Relaxed surfaces of HgSb2 (Pna21)

Miller indices refer to the conventional cell with roughly a = 11.2 Å, b = 6.2 Å, c = 6.2 Å. A slab's termination, or an adsorbate's site, needn't be the most stable one. Unless it was free, the lattice is the bulk crystal's, which may come from another functional.

A (100) slab (4 Hg and 8 Sb atoms), relaxed in r2SCAN:
12
Lattice="6.2797 0 0 0 6.1293 0 0 0 23.2337" pbc="T T F"
Sb 5.891 2.213 7.015
Hg 4.177 0.165 7.704
Sb 1.531 0.961 8.656
Sb 4.604 3.865 8.97
Sb 0.419 5.075 10.389
Hg 2.213 2.897 10.553
Hg 5.352 5.962 12.68
Sb 3.559 2.011 12.845
Sb 1.464 0.8 14.264
Sb 4.671 4.026 14.578
Hg 1.037 3.23 15.529
Sb 2.751 5.278 16.218

A (110) slab (8 Hg and 16 Sb atoms), relaxed in r2SCAN:
24
Lattice="6.1293 0 0 0 12.8107 0 0 0 24.9559" pbc="T T F"
Sb 5.27 10.496 8.082
Sb 1.685 4.371 8.215
Hg 3.001 2.005 8.432
Sb 4.121 5.877 8.374
Hg 3.383 8.523 8.843
Sb 4.295 12.688 9.535
Sb 1.029 9.626 10.068
Sb 0.929 3.854 10.907
Hg 0.227 1.163 11.015
Sb 4.959 5.783 11.065
Sb 2.139 11.931 11.25
Hg 6.077 8.239 12.267
Hg 3.013 4.571 12.689
Sb 5.204 0.88 13.706
Sb 1.894 7.028 13.89
Hg 3.292 11.648 13.941
Sb 3.994 8.957 14.048
Sb 4.093 3.185 14.888
Sb 1.23 0.123 15.421
Hg 0.318 4.288 16.113
Hg 6.066 10.806 16.524
Sb 1.057 6.934 16.582
Sb 4.749 8.44 16.741
Sb 2.205 2.314 16.874

A (010) slab (8 Hg and 16 Sb atoms), relaxed in r2SCAN with the first 10 atoms held:
24
Lattice="6.1293 0 0 0 11.166 0 0 0 28.3946" pbc="T T F"
Hg 0.047 1.685 11.835
Sb 4.062 7.168 12.139
Sb 0.998 3.998 13.116
Hg 3.111 9.481 13.42
Sb 5.146 0.108 14.125
Sb 5.146 5.691 14.269
Hg 3.111 3.898 14.975
Sb 0.998 9.581 15.279
Sb 4.062 1.585 16.256
Hg 0.047 7.268 16.56
Sb 5.513 0.461 7.845
Hg 3.278 10.101 7.933
Sb 0.926 9.619 9.218
Sb 4.119 1.828 9.909
Hg 0.33 7.153 10.693
Sb 2.298 5.245 10.919
Sb 2.22 0.008 11.19
Sb 2.22 5.591 17.205
Sb 2.298 10.828 17.475
Hg 0.33 1.57 17.702
Sb 4.119 7.411 18.485
Sb 0.926 4.036 19.177
Hg 3.278 4.518 20.462
Sb 5.513 6.044 20.549
